Relaxed point defects in NiMgGeO4 (Pnma)

Each is one defect in a periodic cell, named by the atoms that it adds and removes. Nearby atoms may have rearranged, and its site needn't be the most stable one. Unless it was free, the lattice is the bulk crystal's, which may come from another functional.

One O vacancy (Ge16Mg16Ni16O63, net moment 32 μB), relaxed in r2SCAN+U:
111
Lattice="0 -5.9889 -9.8025 0 0 -19.6051 10.3068 11.9779 9.8025" pbc="T T T"
O 0.595 -4.492 -25.815
Mg 2.825 -1.492 -24.554
O 1.692 -2.87 -23.215
Ge 0.974 -1.489 -22.374
Ni 5.135 0.024 -21.997
O 0.639 -4.492 -20.941
O 3.497 0.149 -20.709
O 5.784 1.497 -20.701
O 0.966 -1.494 -20.635
Mg 2.842 -1.468 -19.667
Ge 4.226 1.497 -19.688
Ni 0.006 -2.993 -19.605
O 6.847 3.119 -18.446
O 1.699 -2.868 -18.308
O 1.692 -0.107 -18.29
Ge 0.969 -1.499 -17.474
Ni 5.169 2.982 -17.198
Mg 2.231 1.497 -17.15
Mg 7.978 4.488 -17.104
O 6.098 4.477 -16.119
O 0.639 -4.492 -16.039
O 8.592 6.106 -15.992
O 3.464 0.141 -15.936
O 5.786 1.497 -15.887
O 3.464 2.854 -15.936
O 0.964 -1.495 -15.735
Ge 4.195 1.497 -15.063
Mg 2.825 -1.503 -14.751
Ni 0.011 -3.001 -14.696
Ni 10.289 5.981 -14.693
Ge 6.102 4.499 -14.376
O 9.335 7.486 -13.664
O 6.831 3.107 -13.566
O 4.505 4.484 -13.589
O 6.842 5.862 -13.543
O 1.701 -2.885 -13.39
O 1.692 -0.125 -13.413
O 4.186 1.497 -13.328
Ge 0.974 -1.506 -12.572
Ni 5.149 0 -12.262
Mg 2.325 1.497 -12.305
Ni 5.149 2.995 -12.262
Mg 7.979 4.493 -12.213
Ge 9.344 7.486 -11.926
O 6.119 4.482 -11.218
O 0.633 -4.492 -11.117
O 8.621 6.106 -11.097
O 8.621 8.866 -11.097
O 3.464 0.12 -10.962
O 3.464 2.874 -10.962
O 5.785 1.497 -10.929
O 0.966 -1.5 -10.833
Ge 4.188 1.497 -10.128
Mg 2.842 -1.527 -9.864
Ni 0.006 -0.001 -9.803
Mg 7.472 7.486 -9.778
Ge 6.121 4.486 -9.485
O 9.346 7.486 -8.771
O 4.525 4.502 -8.673
O 6.844 3.113 -8.647
O 6.847 5.864 -8.644
O 1.692 -2.888 -8.487
O 1.699 -0.126 -8.506
O 9.676 10.483 -8.463
O 4.194 1.497 -8.39
Ge 0.969 -1.495 -7.671
Mg 2.333 1.497 -7.396
Ni 5.169 6.001 -7.395
Ni 5.151 0 -7.345
Ni 5.151 2.994 -7.345
Mg 7.978 4.495 -7.302
Ge 9.349 7.486 -7.033
O 6.098 4.507 -6.317
O 8.618 6.112 -6.199
O 8.618 8.86 -6.199
O 3.459 0.123 -6.053
O 3.459 2.872 -6.053
O 5.779 1.497 -6.012
O 0.964 -1.5 -5.933
Ge 4.181 1.497 -5.208
Ni 0.011 0.006 -4.894
Mg 7.486 7.486 -4.867
Ge 6.102 4.485 -4.573
O 9.346 7.486 -3.865
O 4.505 4.499 -3.786
O 6.831 5.876 -3.763
O 6.842 3.121 -3.741
O 1.701 -0.11 -3.587
O 9.678 10.474 -3.563
O 4.193 1.497 -3.476
Mg 2.39 1.497 -2.395
Ni 5.135 2.97 -2.392
Mg 7.979 4.491 -2.411
Ge 9.351 7.486 -2.127
O 6.119 4.502 -1.415
O 8.616 6.111 -1.299
O 8.616 8.861 -1.299
O 3.497 2.845 -1.104
Ni 10.305 5.991 0.005
Mg 7.479 7.486 0.035
Ni 10.305 8.982 0.005
Ge 6.121 4.497 0.318
O 9.337 7.486 1.045
O 4.525 4.481 1.129
O 6.844 5.871 1.156
O 9.676 10.478 1.339
Ge 9.306 7.486 2.782
O 8.592 8.867 3.613
Ni 10.289 8.991 4.912
Mg 7.461 7.486 4.966
O 9.678 10.487 6.239
